Relaxed crystal structures

MgZr2Ag (P4mm), relaxed in r2SCAN:
{"group": "P4mm", "cell": {"a": 3.196, "c": 8.319}, "sites": [["Mg", "1a", 0, 0, 0], ["Zr", "1a", 0, 0, 0.4507], ["Zr", "1b", 0.5, 0.5, 0.7106], ["Ag", "1b", 0.5, 0.5, 0.2055]]}

Zr2ReIn (P4/mmm), relaxed in r2SCAN:
{"group": "P4/mmm", "cell": {"a": 3.372, "c": 7.038}, "sites": [["Zr", "2g", 0, 0, 0.2215], ["Re", "1c", 0.5, 0.5, 0], ["In", "1d", 0.5, 0.5, 0.5]]}

Zr2ReIn (Fm-3m), relaxed in r2SCAN:
{"group": "Fm-3m", "cell": {"a": 6.817}, "sites": [["Zr", "8c", 0.25, 0.25, 0.25], ["Re", "4a", 0, 0, 0], ["In", "4b", 0.5, 0.5, 0.5]]}

Zr2ReIn (P4/mmm), relaxed in PBEsol:
{"group": "P4/mmm", "cell": {"a": 3.327, "c": 7.044}, "sites": [["Zr", "2g", 0, 0, 0.2202], ["Re", "1c", 0.5, 0.5, 0], ["In", "1d", 0.5, 0.5, 0.5]]}

ZrZn2 (Fd-3m), no spin, relaxed in r2SCAN:
{"group": "Fd-3m", "origin": 2, "cell": {"a": 7.341}, "sites": [["Zr", "8a", 0.125, 0.125, 0.125], ["Zn", "16d", 0.5, 0.5, 0.5]]}

MgZr2Ag (P4/mmm), relaxed in r2SCAN:
{"group": "P4/mmm", "cell": {"a": 4.273, "c": 4.539}, "sites": [["Mg", "1a", 0, 0, 0], ["Ag", "1c", 0.5, 0.5, 0], ["Zr", "2e", 0, 0.5, 0.5]]}
